Relaxed structures: I4/mmm In(101) on P63/mmc WS2(0001)

1 cell of In(101) on 1 of WS2(0001), with [1-1-1] along [11-20]; the film is strained by −4.2% and −4.8% in the plane and +6.9% along its normal. The learned potential PET-MAD placed the film on the substrate, for up to three pairs of terminations. DFT then relaxed up to 6 Å on each side of the interface, with the rest of the substrate held and the rest of the film rigid, and the same atoms of each slab alone.

The interface (In5S8W4), relaxed in r2SCAN+rVV10:
17
Lattice="3.1674 0 0 -1.5837 2.7431 0 0 0 50.4" pbc="T T F"
S 1.585 0.913 7.124
W -0.001 1.827 8.686
S 1.584 0.914 10.248
S 0 1.829 13.301
W 1.584 0.914 14.863
S 0 1.829 16.425
S 1.584 0.914 19.511
W 0 1.829 21.073
S 1.584 0.914 22.634
S 0.004 1.831 25.645
W 1.587 0.916 27.208
S 0.002 1.832 28.777
In -0.084 1.831 31.915
In -0.025 1.934 34.945
In 1.678 1.089 37.802
In 0.118 0.182 40.644
In 0.139 2.026 43.479

The strained slab of I4/mmm In(101) alone (In5), relaxed in r2SCAN+rVV10:
5
Lattice="3.1674 0 0 -1.5837 2.7431 0 0 0 25.6" pbc="T T F"
In -0.091 0.216 7.124
In -0.077 2.05 9.961
In 1.525 1.145 12.8
In -0.035 0.238 15.641
In -0.013 2.082 18.476
